Relaxed point defects in SiNb2Te4 (P21/c)

Each is one defect in a periodic cell, named by the atoms that it adds and removes. Nearby atoms may have rearranged, and its site needn't be the most stable one. Unless it was free, the lattice is the bulk crystal's, which may come from another functional.

One interstitial Te atom (Nb16Si8Te33, charge +1, atomic moments summing to 0.7 μB), relaxed in r2SCAN+rVV10:
57
Lattice="5.7551 -7.9178 6.1409 5.7551 7.9178 6.1409 -3.593 0 12.2077" pbc="T T T"
Te 1.172 0.512 2.265
Te 0.487 -0.925 4.971
Si 5.702 0.023 6.116
Nb 5.659 -5.248 6.821
Nb 5.565 2.656 6.808
Te 3.557 -3.106 6.958
Te 3.477 4.772 6.967
Te 3.399 0.86 7.285
Te 7.175 -2.75 7.924
Te 7.115 4.795 8.055
Te -0.492 0.87 8.31
Te 7.045 0.861 8.374
Nb 4.974 -1.253 8.582
Nb 4.919 6.532 8.589
Si 4.855 -3.979 9.178
Si 4.789 3.92 9.2
Nb 4.65 -6.678 9.831
Nb 4.626 1.286 9.826
Te 2.595 -0.864 10.035
Te 2.55 -4.83 10.298
Te 2.5 3.093 10.356
Te -1.301 -0.851 11.069
Te 6.256 -0.869 11.098
Te 6.174 -4.84 11.373
Te 6.144 3.088 11.401
Nb 4.13 -2.676 11.581
Nb 4.135 5.244 11.617
Si 3.995 -0.014 12.232
Si 11.453 -0.031 12.246
Nb 3.763 -5.246 12.838
Nb 3.757 2.672 12.871
Te 1.707 -3.082 13.02
Te 1.773 4.898 13.034
Te 1.677 0.817 13.33
Te 9.206 0.873 13.431
Te -0.651 2.786 13.965
Te 5.342 -3.093 14.11
Te 5.367 4.825 14.144
Te 5.272 0.872 14.451
Nb 3.23 -1.275 14.64
Nb 3.241 6.646 14.67
Si 2.95 -3.934 15.185
Si 3.083 3.976 15.291
Nb 2.863 -6.619 15.909
Nb 2.854 1.304 15.902
Te 0.808 -0.827 16.099
Te 8.336 -0.87 16.202
Te 0.743 -4.836 16.492
Te 0.784 3.12 16.564
Te 4.437 -0.812 17.156
Te 4.384 -4.693 17.312
Te 4.363 3.09 17.525
Nb 2.323 -2.636 17.661
Nb 2.329 5.243 17.735
Si 9.691 -0.007 18.389
Te 7.385 0.868 19.526
Te 6.579 -0.866 22.265

One interstitial Te atom (Nb16Si8Te33, charge -1, atomic moments summing to 0.8 μB), relaxed in r2SCAN+rVV10:
57
Lattice="5.7551 -7.9178 6.1409 5.7551 7.9178 6.1409 -3.593 0 12.2077" pbc="T T T"
Te 1.161 0.801 2.14
Te 0.539 -0.802 4.915
Si 5.742 0.017 6.149
Nb 5.412 -5.25 6.697
Te 3.421 -3.035 6.922
Nb 5.678 2.656 6.885
Te 3.549 4.75 7.019
Te 3.456 0.92 7.322
Te 6.979 -3.04 7.96
Te 7.187 4.885 8.07
Te -0.548 0.901 8.315
Te 7.106 0.768 8.403
Nb 4.95 -1.258 8.571
Nb 4.976 6.604 8.557
Si 4.702 -3.962 9.131
Si 4.913 3.951 9.233
Nb 4.595 -6.647 9.787
Nb 4.702 1.288 9.859
Te 2.599 -0.798 10.048
Te 2.452 -4.846 10.306
Te 2.604 3.102 10.392
Te 6.256 -0.938 11.088
Te -1.341 -0.797 11.068
Te 6.094 -4.814 11.332
Te 6.226 3.076 11.445
Nb 4.08 -2.683 11.575
Nb 4.254 5.275 11.619
Si 11.376 -0.017 12.234
Si 3.96 7.912 12.231
Si 4.061 -0.026 12.266
Nb 3.692 -5.259 12.822
Nb 3.848 2.674 12.907
Te 1.682 -3.055 13.022
Te 1.871 4.917 12.972
Te 1.746 0.829 13.341
Te 9.079 0.818 13.406
Te -0.229 2.927 13.926
Te 5.301 -3.159 14.103
Te 5.409 4.87 14.177
Te 5.329 0.812 14.49
Nb 3.24 -1.306 14.659
Nb 3.23 6.636 14.67
Si 2.88 -3.965 15.211
Si 3.128 3.951 15.318
Nb 2.749 -6.631 15.864
Nb 2.917 1.281 15.952
Te 0.808 -0.775 16.093
Te 8.381 -0.916 16.186
Te 0.592 -4.832 16.371
Te 0.817 3.049 16.68
Te 4.423 -0.925 17.195
Te 4.219 -4.762 17.367
Nb 2.216 -2.658 17.646
Te 4.427 3.096 17.552
Nb 2.357 5.235 17.751
Te 7.343 0.815 19.478
Te 6.549 -0.952 22.242

Nb in place of one Si atom (Nb17Si7Te32, charge +1), relaxed in r2SCAN+rVV10:
56
Lattice="5.7551 -7.9178 6.1409 5.7551 7.9178 6.1409 -3.593 0 12.2077" pbc="T T T"
Te 1.373 0.897 2.303
Te 0.52 -0.856 5.029
Nb 5.756 -7.911 6.141
Si 5.755 -0.002 6.141
Nb 5.577 2.717 6.755
Te 3.61 4.93 6.907
Nb 5.502 -5.194 7.003
Te 3.528 -3.051 6.995
Te 3.458 0.896 7.278
Te 7.152 4.929 7.942
Te 7.172 -3.053 8.056
Te -0.428 0.839 8.262
Te 7.069 0.894 8.347
Nb 5.047 -1.252 8.571
Nb 5.01 6.713 8.68
Si 4.862 3.997 9.164
Si 4.84 -3.913 9.26
Nb 4.672 1.306 9.811
Nb 4.653 -6.625 9.878
Te 2.651 -0.849 10.032
Te 2.54 3.091 10.322
Te 2.529 -4.822 10.382
Te -1.193 -0.899 11.019
Te 6.266 -0.848 11.107
Te 6.18 -4.822 11.442
Te 6.182 3.102 11.384
Nb 4.141 -2.673 11.637
Nb 4.139 5.234 11.593
Si 3.957 -0.002 12.245
Si 3.958 7.916 12.244
Nb 3.777 -5.238 12.896
Nb 3.775 2.67 12.852
Te 1.736 4.818 13.048
Te 1.734 -3.107 13.106
Te 1.65 0.845 13.383
Te 9.107 0.896 13.468
Te 5.388 4.818 14.107
Te 5.376 -3.094 14.167
Te 5.263 0.845 14.457
Nb 3.263 6.621 14.608
Nb 3.243 -1.31 14.678
Si 3.075 3.912 15.231
Si 3.054 -4.001 15.325
Nb 2.909 -6.717 15.804
Nb 2.869 1.249 15.919
Te 0.847 -0.897 16.143
Te 8.347 -0.845 16.224
Te 0.745 3.052 16.434
Te 0.766 -4.935 16.549
Te 4.458 -0.901 17.211
Te 4.385 3.049 17.494
Nb 2.412 5.195 17.493
Te 4.304 -4.935 17.583
Nb 2.338 -2.721 17.736
Te 7.396 0.852 19.458
Te 6.547 -0.896 22.189

Nb in place of one Si atom (Nb17Si7Te32, charge -1), relaxed in r2SCAN+rVV10:
56
Lattice="5.7551 -7.9178 6.1409 5.7551 7.9178 6.1409 -3.593 0 12.2077" pbc="T T T"
Te 1.318 0.857 2.257
Te 0.516 -0.9 4.942
Si 5.756 -0.006 6.154
Nb 5.579 2.694 6.754
Te 3.568 4.859 6.935
Te 3.466 -2.981 7.002
Nb 5.456 -5.033 7.186
Te 3.458 0.896 7.275
Te 7.175 4.857 7.995
Te 7.225 -2.979 8.104
Te -0.352 0.775 8.17
Te 7.077 0.893 8.353
Nb 5.046 -1.239 8.58
Nb 5.041 6.67 8.568
Si 4.867 3.988 9.155
Si 4.802 -3.856 9.366
Nb 4.67 1.305 9.824
Nb 4.653 -6.641 9.874
Te 2.643 -0.84 10.057
Te 2.535 3.072 10.331
Te 2.523 -4.825 10.382
Te -1.278 -0.892 11.011
Te 6.259 -0.841 11.131
Te 6.176 -4.827 11.444
Te 6.178 3.088 11.395
Nb 4.137 5.213 11.587
Nb 4.125 -2.67 11.672
Si 3.968 7.892 12.193
Si 3.951 -0.002 12.267
Nb 3.78 -5.261 12.874
Nb 3.77 2.659 12.868
Te 1.719 4.783 13.035
Te 1.723 -3.118 13.128
Te 1.644 0.836 13.411
Te 9.186 0.861 13.463
Te 5.391 4.788 14.11
Te 5.372 -3.114 14.19
Te 5.262 0.84 14.478
Nb 3.267 6.578 14.557
Nb 3.243 -1.324 14.691
Si 3.052 -4.021 15.343
Si 3.053 3.935 15.276
Nb 2.979 -6.711 15.565
Nb 2.867 1.247 15.941
Te 8.391 -0.892 16.149
Te 0.846 -0.916 16.159
Te 0.751 3.07 16.431
Te 0.824 -5.056 16.635
Te 4.456 -0.926 17.224
Te 4.379 3.075 17.488
Te 4.223 -5.063 17.631
Nb 2.368 5.238 17.64
Nb 2.326 -2.72 17.79
Nb 2.247 -7.32 18.087
Te 7.37 0.797 19.337
Te 6.618 -0.883 22.238

Nb in place of one Te atom (Nb17Si8Te31, charge +1), relaxed in r2SCAN+rVV10:
56
Lattice="5.7551 -7.9178 6.1409 5.7551 7.9178 6.1409 -3.593 0 12.2077" pbc="T T T"
Te 1.273 0.879 2.166
Te 0.476 -0.879 4.923
Nb 5.513 -5.23 6.723
Nb 5.598 2.662 6.768
Te 3.497 -3.068 6.916
Te 3.532 4.782 6.944
Te 3.453 0.858 7.258
Te 7.116 -3.107 7.998
Te 7.146 4.834 8.059
Te -0.502 0.867 8.294
Te 7.062 0.838 8.378
Nb 5.01 -1.291 8.547
Nb 5.014 6.616 8.534
Si 4.799 -3.959 9.153
Si 4.821 3.933 9.184
Nb 4.628 -6.646 9.789
Nb 4.644 1.262 9.818
Te 2.587 -0.838 10.041
Te 2.503 -4.841 10.318
Te 2.521 3.025 10.413
Te 6.178 -0.856 11.097
Te -1.29 -0.822 11.063
Te 6.131 -4.821 11.35
Te 6.179 3.066 11.367
Nb 4.101 -2.674 11.594
Nb 4.114 5.202 11.613
Si 11.46 0.005 12.244
Si 3.658 0.045 12.385
Nb 3.745 -5.258 12.837
Nb 3.84 2.602 12.933
Te 1.746 -3.086 13.068
Te 1.748 4.717 13.116
Te 9.163 0.843 13.394
Nb 1.583 1.296 13.947
Te 5.381 -3.137 14.09
Te 5.422 4.843 14.113
Te 5.396 0.812 14.458
Nb 3.319 -1.277 14.632
Nb 3.251 6.613 14.654
Si 3.049 -3.963 15.257
Si 3.202 3.965 15.33
Nb 2.839 -6.641 15.897
Te 0.907 -0.72 15.9
Nb 3.066 1.295 16.047
Te 8.377 -0.905 16.156
Te 0.708 -4.819 16.4
Te 0.815 3.05 16.417
Te 4.514 -0.959 17.216
Te 4.329 -4.83 17.491
Nb 2.304 -2.671 17.642
Te 4.463 3.194 17.592
Nb 2.366 5.247 17.712
Si 2.215 -0.01 18.37
Si 9.691 -0.022 18.363
Te 7.382 0.831 19.506
Te 6.592 -0.902 22.24

Nb in place of one Te atom (Nb17Si8Te31, charge -1), relaxed in r2SCAN+rVV10:
56
Lattice="5.7551 -7.9178 6.1409 5.7551 7.9178 6.1409 -3.593 0 12.2077" pbc="T T T"
Te 1.316 0.884 2.178
Te 0.493 -0.884 4.943
Nb 5.546 -5.227 6.735
Nb 5.563 2.673 6.787
Te 3.511 -3.081 6.919
Te 3.534 4.819 6.956
Te 3.421 0.875 7.263
Te 7.137 -3.082 7.993
Te 7.153 4.813 8.078
Te -0.477 0.875 8.303
Te 7.046 0.856 8.383
Nb 5.015 -1.281 8.531
Nb 5.036 6.622 8.552
Si 4.826 -3.949 9.156
Si 4.827 3.929 9.214
Nb 4.661 -6.642 9.804
Nb 4.635 1.249 9.83
Te 2.581 -0.869 10.013
Te 2.528 -4.85 10.32
Te 2.49 3.017 10.451
Te 6.207 -0.875 11.061
Te -1.252 -0.82 11.092
Te 6.158 -4.818 11.367
Te 6.144 3.078 11.405
Nb 4.124 -2.676 11.577
Nb 4.105 5.214 11.634
Si 3.956 7.901 12.237
Si 3.674 0.046 12.29
Nb 3.769 -5.254 12.842
Nb 3.729 2.601 12.983
Te 1.75 -3.078 13.058
Te 1.748 4.817 13.132
Te 9.196 0.85 13.405
Nb 1.573 0.858 13.683
Te 5.384 -3.133 14.098
Te 5.406 4.842 14.135
Te 5.345 0.811 14.414
Nb 3.294 -1.272 14.624
Nb 3.275 6.635 14.669
Si 3.066 -3.953 15.265
Si 3.167 3.948 15.328
Nb 2.872 -6.627 15.916
Nb 2.959 1.333 15.918
Te 0.855 -0.767 15.968
Te 8.39 -0.88 16.166
Te 0.73 -4.827 16.416
Te 0.785 3.106 16.432
Te 4.473 -0.876 17.204
Te 4.356 -4.809 17.504
Nb 2.315 -2.656 17.643
Te 4.426 3.151 17.579
Nb 2.372 5.249 17.736
Si 2.162 0.025 18.327
Te 7.404 0.85 19.525
Te 6.617 -0.87 22.268
Si 7.908 0 24.471

Si in place of one Nb atom (Nb15Si9Te32, charge -1), loosely relaxed in r2SCAN+rVV10:
56
Lattice="5.7551 -7.9178 6.1409 5.7551 7.9178 6.1409 -3.593 0 12.2077" pbc="T T T"
Te 1.491 0.85 2.075
Te 0.52 -0.914 5.087
Si 5.738 -7.875 6.147
Si 5.746 0.032 6.14
Nb 5.559 -5.209 6.759
Nb 5.559 2.723 6.822
Te 3.519 -3.061 6.953
Te 3.557 4.925 7.057
Te 3.434 0.909 7.304
Te 7.176 -3.063 8.015
Te 7.112 4.939 8.096
Te -0.488 0.835 8.413
Te 7.071 0.892 8.371
Nb 5.048 -1.246 8.522
Nb 4.999 6.866 8.704
Si 4.864 -3.883 9.131
Si 4.845 4.027 9.245
Si 4.825 -6.338 9.286
Nb 4.666 1.271 9.848
Te 2.654 -0.896 10.028
Te 2.629 -5.018 10.316
Te 2.551 3.076 10.379
Te -1.292 -0.882 11.08
Te 6.261 -0.918 11.076
Te 6.118 -4.998 11.338
Te 6.167 3.077 11.431
Nb 4.155 -2.787 11.562
Nb 4.146 5.232 11.648
Si 3.971 -0.042 12.241
Si 3.959 7.912 12.251
Nb 3.756 -5.333 12.932
Nb 3.784 2.653 12.894
Te 1.758 -3.144 13.014
Te 1.736 4.79 13.127
Te 9.108 0.855 13.212
Te 1.669 0.846 13.392
Te 5.392 -3.148 14.085
Te 5.373 4.793 14.197
Te 5.273 0.835 14.472
Nb 3.257 -1.31 14.639
Nb 3.242 6.624 14.695
Si 3.064 -3.989 15.259
Si 3.053 3.958 15.329
Nb 2.866 1.28 15.941
Nb 2.854 -6.647 15.954
Te 0.846 -0.858 16.113
Te 8.325 -0.926 16.282
Te 0.741 -4.803 16.426
Te 0.733 3.106 16.5
Te 4.459 -0.871 17.193
Te 4.367 -4.801 17.493
Te 4.363 3.099 17.559
Nb 2.331 -2.667 17.698
Nb 2.337 5.269 17.749
Te 7.362 0.827 19.604
Te 6.59 -0.888 22.283

Te in place of one Nb atom (Nb15Si8Te33, charge +1), loosely relaxed in r2SCAN+rVV10:
56
Lattice="5.7551 -7.9178 6.1409 5.7551 7.9178 6.1409 -3.593 0 12.2077" pbc="T T T"
Te 1.549 0.742 2.028
Te 0.53 -0.963 5.04
Si -1.8 -0.002 6.12
Nb 5.569 -5.266 6.738
Nb 5.57 2.69 6.789
Te 3.532 -3.096 6.985
Te 3.561 4.841 7.004
Te 3.428 0.919 7.291
Te 7.16 -3.095 8.041
Te 7.135 4.852 8.047
Te -0.494 0.836 8.377
Te 7.092 0.909 8.366
Nb 5.059 -1.191 8.503
Nb 5.015 6.68 8.648
Si 4.847 -3.644 9.206
Si 4.846 3.985 9.228
Te 4.797 -6.323 9.378
Nb 4.667 1.296 9.845
Te 2.653 -0.847 10.024
Te 2.503 -4.768 10.399
Te 2.539 3.069 10.374
Te -1.288 -0.906 11.051
Te 6.268 -0.868 11.072
Te 6.169 3.08 11.434
Te 6.173 -4.761 11.48
Nb 4.138 -2.691 11.639
Nb 4.143 5.223 11.623
Si 3.97 -0.003 12.255
Nb 3.778 2.655 12.891
Nb 3.751 -5.281 12.951
Te 1.733 -3.125 13.083
Te 9.083 0.759 13.133
Te 1.729 4.79 13.109
Te 1.662 0.843 13.397
Te 5.387 -3.121 14.161
Te 5.37 4.798 14.179
Te 5.277 0.843 14.477
Nb 3.252 -1.298 14.667
Nb 3.241 6.604 14.67
Si 3.061 -3.985 15.299
Si 3.05 3.943 15.309
Nb 2.859 -6.662 15.937
Nb 2.868 1.271 15.94
Te 0.847 -0.879 16.137
Te 8.336 -0.971 16.233
Te 0.742 -4.827 16.436
Te 0.736 3.078 16.464
Te 4.46 -0.883 17.216
Te 4.372 -4.831 17.504
Te 4.375 3.089 17.522
Nb 2.334 -2.694 17.719
Nb 2.338 5.235 17.717
Si 2.163 0.027 18.344
Te 7.381 0.836 19.578
Te 6.591 -0.908 22.255
Si 7.905 -0.016 24.461

Te in place of one Nb atom (Nb15Si8Te33, charge -1), loosely relaxed in r2SCAN+rVV10:
56
Lattice="5.7551 -7.9178 6.1409 5.7551 7.9178 6.1409 -3.593 0 12.2077" pbc="T T T"
Te 1.587 0.716 1.986
Te 0.525 -0.96 5.027
Si 5.747 0.021 6.155
Nb 5.566 -5.268 6.759
Nb 5.571 2.683 6.778
Te 3.533 -3.103 7.002
Te 3.544 4.817 6.971
Te 3.422 0.907 7.289
Te 7.167 4.829 8.026
Te 7.143 -3.096 8.056
Te -0.49 0.884 8.36
Te 7.084 0.892 8.37
Nb 5.042 -1.22 8.528
Nb 5.048 6.629 8.546
Si 4.833 -3.73 9.241
Si 4.851 3.97 9.2
Te 4.807 -6.563 9.338
Nb 4.666 1.308 9.83
Te 2.641 -0.829 10.034
Te 2.547 -4.698 10.401
Te 2.543 3.08 10.367
Te -1.283 -0.9 11.024
Te 6.259 -0.855 11.081
Te 6.126 -4.687 11.444
Te 6.169 3.093 11.418
Nb 4.14 5.231 11.616
Nb 4.117 -2.609 11.684
Si 3.96 -7.882 12.226
Si 3.969 0.027 12.262
Nb 3.744 -5.213 12.95
Nb 3.782 2.672 12.888
Te 1.709 -3.052 13.102
Te 9.07 0.743 13.093
Te 1.731 4.805 13.103
Te 1.663 0.87 13.406
Te 5.384 -3.063 14.184
Te 5.377 4.816 14.167
Te 5.28 0.864 14.486
Nb 3.253 6.643 14.634
Nb 3.247 -1.275 14.693
Si 3.052 -3.965 15.288
Si 3.063 3.965 15.295
Nb 2.855 -6.646 15.928
Nb 2.87 1.285 15.949
Te 8.343 -0.965 16.217
Te 0.843 -0.863 16.15
Te 0.745 -4.807 16.452
Te 0.737 3.081 16.451
Te 4.455 -0.87 17.232
Te 4.356 -4.806 17.505
Te 4.388 3.089 17.515
Nb 2.324 -2.681 17.743
Nb 2.345 5.228 17.699
Te 7.378 0.877 19.556
Te 6.603 -0.909 22.224
Si 7.915 -0.014 24.425

Te in place of one Si atom (Nb32Si15Te65, charge +2), relaxed in r2SCAN+rVV10:
112
Lattice="3.9586 -7.9178 12.2448 3.9586 7.9178 12.2448 -11.1445 0 12.1706" pbc="T T T"
Te 0.512 -0.87 5.011
Si -1.806 0.004 6.154
Te -4.11 0.877 7.268
Te -0.382 -3.094 8.024
Te -0.482 0.878 8.34
Nb -2.507 -1.287 8.536
Nb -2.885 1.287 9.802
Te -4.905 -0.866 9.995
Te 2.642 -0.874 10.026
Te 2.538 3.065 10.332
Te 2.553 -4.842 10.357
Te -1.278 -0.866 11.066
Te -1.377 3.095 11.378
Nb -3.405 -2.673 11.577
Te -11.142 0 12.171
Si -3.59 -0.002 12.212
Si 3.959 0 12.245
Nb -3.782 2.671 12.839
Nb 3.746 -5.179 12.948
Nb 3.775 2.669 12.867
Te -5.809 -3.097 13.04
Te 1.73 -3.066 13.087
Te 1.76 4.84 13.071
Te -5.907 0.86 13.351
Te 1.645 0.874 13.398
Te 1.518 -6.948 13.533
Te -2.175 -3.095 14.11
Te -2.175 4.823 14.107
Te -2.276 0.861 14.421
Nb -4.302 -1.291 14.62
Te -9.8 0.973 14.569
Nb 3.247 -1.268 14.67
Nb 3.221 6.63 14.75
Si -4.488 -3.96 15.25
Si -4.486 3.95 15.244
Si 3.049 -3.918 15.335
Si 3.056 3.952 15.308
Nb -4.678 1.275 15.885
Nb 2.873 1.295 15.933
Nb 2.851 -6.621 16.001
Te -6.703 -0.877 16.088
Te 0.844 -0.848 16.141
Te 0.824 7.048 16.189
Te -6.802 3.077 16.391
Te 0.738 -4.794 16.484
Te 0.746 3.104 16.452
Te -3.074 -0.874 17.155
Te 4.474 -0.847 17.207
Te -3.172 -4.824 17.462
Te 4.367 -4.794 17.548
Te -3.168 3.077 17.46
Te 4.378 3.106 17.517
Nb -5.201 -2.681 17.672
Nb 2.347 -2.646 17.735
Nb -5.197 5.223 17.655
Nb 2.348 5.249 17.738
Si -5.385 -0.016 18.301
Si 2.158 0.015 18.359
Nb -5.574 -5.25 18.923
Nb -5.574 2.646 18.926
Nb 1.97 -5.224 19.005
Nb 1.974 2.68 18.988
Te -7.605 -3.107 19.144
Te -7.594 4.794 19.112
Te -0.059 -3.077 19.2
Te -0.055 4.824 19.198
Te -7.701 0.846 19.453
Te -0.153 0.874 19.506
Te -3.973 -3.104 20.209
Te -3.964 4.794 20.176
Te 3.576 -3.077 20.269
Te -4.05 -7.048 20.471
Te -4.071 0.848 20.519
Te 3.476 0.876 20.573
Nb -6.1 -1.296 20.727
Nb -6.077 6.621 20.66
Nb 1.451 -1.275 20.776
Si -6.275 3.918 21.325
Si -6.282 -3.953 21.352
Si 1.259 -3.95 21.416
Si 1.261 3.96 21.411
Nb -6.447 -6.631 21.911
Nb -6.473 1.268 21.99
Nb 1.075 1.291 22.04
Te 6.575 -0.972 22.092
Te -0.951 -0.861 22.24
Te -1.051 -4.823 22.553
Te -1.051 3.095 22.551
Te -4.743 6.947 23.127
Te -4.871 -0.875 23.262
Te 2.68 -0.86 23.31
Te -4.986 -4.841 23.589
Te -4.957 3.066 23.573
Te 2.582 3.097 23.62
Nb -6.972 5.179 23.712
Nb -7.001 -2.67 23.793
Nb 0.555 -2.671 23.822
Si 0.363 0.002 24.449
Nb 0.179 2.673 25.083
Te -1.849 -3.096 25.282
Te -1.948 0.866 25.594
Te -5.764 -3.065 26.328
Te -5.78 4.841 26.304
Te -5.869 0.874 26.635
Te 1.679 0.866 26.665
Nb -0.342 -1.287 26.858
Nb -0.719 1.286 28.124
Te -2.744 -0.878 28.321
Te -2.844 3.094 28.637
Te 0.884 -0.878 29.392
Si -1.421 -0.004 30.506
Te -3.738 0.87 31.65

One interstitial Si atom (Nb32Si17Te64, charge +2), relaxed in r2SCAN+rVV10:
113
Lattice="3.9586 -7.9178 12.2448 3.9586 7.9178 12.2448 -11.1445 0 12.1706" pbc="T T T"
Si -0.008 -0.002 0.009
Te 0.519 -0.862 4.953
Si -1.796 -0.001 6.104
Te -4.11 0.866 7.257
Te -0.373 -3.091 8.004
Te -0.478 0.875 8.316
Nb -2.496 -1.281 8.523
Nb -2.875 1.288 9.79
Te -4.895 -0.862 9.995
Te 2.63 -0.873 10.015
Te 2.532 -4.821 10.341
Te 2.536 3.098 10.343
Te -1.267 -0.859 11.059
Te -1.376 3.098 11.376
Nb -3.39 -2.668 11.577
Si -3.579 0 12.207
Si 3.883 0.002 12.232
Nb -3.769 2.658 12.844
Nb 3.753 -5.246 12.871
Nb 3.772 2.673 12.871
Te -5.797 -3.089 13.041
Te 1.723 -3.092 13.07
Te 1.747 4.819 13.083
Te 1.634 -7.062 13.392
Te -5.896 0.862 13.36
Te 1.632 0.87 13.403
Te -2.168 -3.094 14.114
Te -2.181 4.833 14.108
Te -9.845 0.874 14.39
Te -2.264 0.867 14.432
Nb -4.293 -1.281 14.629
Nb 3.23 -1.294 14.672
Nb 3.248 6.63 14.665
Si 2.957 -3.972 15.321
Si -4.484 -3.946 15.265
Si -4.463 3.956 15.301
Si 3.069 3.961 15.299
Nb 2.855 -6.639 15.934
Nb -4.674 1.289 15.892
Nb 2.866 1.272 15.943
Te -6.704 -0.862 16.091
Te 0.829 -0.861 16.139
Te 0.846 7.041 16.129
Te 0.712 -4.835 16.449
Te -6.805 3.098 16.414
Te 0.752 3.088 16.445
Te -3.077 -0.862 17.167
Te 4.459 -0.88 17.211
Te -3.17 -4.817 17.484
Te 4.354 -4.817 17.512
Te -3.166 3.097 17.483
Te 4.378 3.087 17.514
Nb -5.203 -2.668 17.683
Nb 2.326 -2.671 17.728
Nb -5.205 5.245 17.679
Nb 2.356 5.244 17.715
Si -5.393 0.005 18.302
Si 2.149 0.002 18.361
Nb -5.581 2.678 18.943
Nb -5.571 -5.233 18.957
Nb 1.963 -5.241 18.988
Nb 1.978 2.675 18.981
Te -7.616 -3.093 19.144
Te -0.069 -3.092 19.202
Te -7.607 4.825 19.157
Te -0.045 4.829 19.184
Te -7.709 0.872 19.456
Te -0.154 0.876 19.503
Te -3.978 -3.08 20.215
Te -3.978 4.822 20.218
Te 3.568 -3.091 20.256
Te -4.082 0.874 20.522
Te -4.056 -7.033 20.561
Te 3.479 0.864 20.564
Nb -6.109 -1.285 20.703
Nb -6.1 6.632 20.746
Nb 1.444 -1.281 20.773
Si -6.296 -3.956 21.365
Si 1.26 -3.961 21.402
Si -6.292 3.962 21.366
Si 1.277 3.966 21.395
Nb -6.484 -6.63 22.006
Nb -6.487 1.296 21.99
Nb 1.081 1.293 22.035
Te -0.949 -0.855 22.243
Te 6.599 -0.861 22.277
Te -1.039 3.107 22.545
Te -1.046 -4.834 22.554
Te -4.888 -0.854 23.241
Te 2.688 -0.875 23.307
Te -4.878 7.057 23.28
Te -4.979 -4.823 23.587
Te -4.973 3.099 23.574
Te 2.592 3.099 23.614
Nb -7.007 -2.676 23.783
Nb 0.549 -2.673 23.818
Nb -7 5.246 23.784
Si 0.423 0.002 24.44
Nb 0.191 2.694 25.076
Te -1.854 -3.082 25.275
Te -1.938 0.908 25.622
Si -3.797 -1.143 25.862
Te -5.767 4.825 26.314
Te -5.804 -3.108 26.359
Te -5.87 0.881 26.633
Te 1.682 0.873 26.684
Nb -0.341 -1.272 26.875
Nb -0.716 1.284 28.158
Te -2.75 -0.828 28.412
Te -2.838 3.094 28.669
Te 0.899 -0.875 29.409
Si -1.339 0.025 30.647
Te -3.728 0.867 31.713

One Nb vacancy (Nb31Si16Te64, charge -2, atomic moments summing to 0.8 μB), loosely relaxed in r2SCAN+rVV10:
111
Lattice="3.9586 -7.9178 12.2448 3.9586 7.9178 12.2448 -11.1445 0 12.1706" pbc="T T T"
Te 0.527 -0.887 5.027
Si -1.764 0.062 6.035
Te -4.12 0.853 7.301
Te -0.381 -3.097 8.02
Te -0.477 0.858 8.375
Nb -2.496 -1.271 8.526
Nb -2.878 1.285 9.814
Te -4.898 -0.875 10.003
Te 2.658 -0.84 10.025
Te 2.558 -4.815 10.335
Te 2.545 3.12 10.369
Te -1.277 -0.88 11.072
Te -1.377 3.109 11.389
Nb -3.4 -2.681 11.578
Si -3.587 -0.001 12.213
Si 3.962 0.024 12.253
Nb 3.781 -5.241 12.871
Nb -3.778 2.673 12.853
Nb 3.771 2.719 12.903
Te -5.804 -3.095 13.048
Te 1.774 -3.075 13.067
Te 1.788 4.907 13.118
Te 1.662 -7.106 13.293
Te -5.902 0.862 13.362
Te 1.654 0.892 13.4
Te -2.172 -3.099 14.114
Te -2.175 4.827 14.118
Te -9.775 0.812 14.305
Te -2.274 0.866 14.434
Nb -4.299 -1.284 14.63
Nb 3.262 -1.284 14.643
Nb 3.222 6.791 14.777
Si 3.065 -4.087 15.305
Si -4.483 -3.957 15.262
Si -4.491 3.96 15.26
Si 3.061 4.012 15.325
Nb -4.678 1.287 15.896
Nb 2.881 1.285 15.932
Te -6.707 -0.861 16.097
Te 0.868 -0.876 16.127
Te 0.818 7.035 16.194
Te 0.853 -4.821 16.427
Te -6.806 3.096 16.404
Te 0.757 3.084 16.447
Te -3.075 -0.862 17.162
Te 4.472 -0.875 17.188
Te 4.314 -4.818 17.444
Te -3.164 -4.82 17.474
Te -3.172 3.096 17.475
Te 4.379 3.085 17.519
Nb -5.197 -2.668 17.678
Nb 2.351 -2.693 17.738
Nb -5.199 5.246 17.672
Nb 2.359 5.243 17.715
Si -5.392 0.006 18.311
Si 2.168 -0.017 18.348
Nb -5.572 -5.235 18.94
Nb -5.577 2.681 18.942
Nb 1.973 -5.284 19.016
Nb 1.978 2.664 18.984
Te -7.601 -3.088 19.142
Te -7.606 4.818 19.14
Te -0.047 -3.118 19.18
Te -0.043 4.823 19.199
Te -7.703 0.88 19.467
Te -0.146 0.86 19.5
Te -3.969 -3.086 20.209
Te -3.97 4.825 20.208
Te 3.582 -3.11 20.251
Te -4.066 -7.045 20.519
Te -4.076 0.881 20.529
Te 3.478 0.86 20.569
Nb -6.095 -1.274 20.723
Nb -6.092 6.632 20.71
Nb 1.452 -1.295 20.768
Si -6.285 -3.953 21.363
Si 1.273 -3.973 21.392
Si -6.289 3.976 21.368
Si 1.274 3.961 21.399
Nb -6.468 -6.638 21.986
Nb -6.473 1.306 22.002
Nb 1.078 1.282 22.037
Te -0.945 -0.871 22.237
Te 6.614 -0.867 22.233
Te -1.041 -4.816 22.564
Te -1.044 3.09 22.555
Te -4.852 7.051 23.223
Te 2.68 -0.874 23.297
Te -4.872 -0.838 23.254
Te -4.968 -4.814 23.565
Te -4.977 3.123 23.6
Te 2.583 3.086 23.624
Nb 0.555 -2.676 23.826
Nb -6.99 -2.65 23.787
Nb -6.988 5.289 23.772
Si -7.183 -7.879 24.414
Si 0.374 -0.002 24.452
Nb 0.18 2.67 25.091
Te -1.849 -3.094 25.294
Te -1.943 0.866 25.606
Te -5.774 -3.075 26.297
Te -5.814 4.91 26.33
Te -5.866 0.89 26.635
Te 1.688 0.865 26.672
Nb -0.341 -1.283 26.87
Nb -0.718 1.288 28.139
Te -2.744 -0.866 28.334
Te -2.843 3.101 28.651
Te 0.886 -0.864 29.401
Si -1.425 0.004 30.552
Te -3.738 0.872 31.696
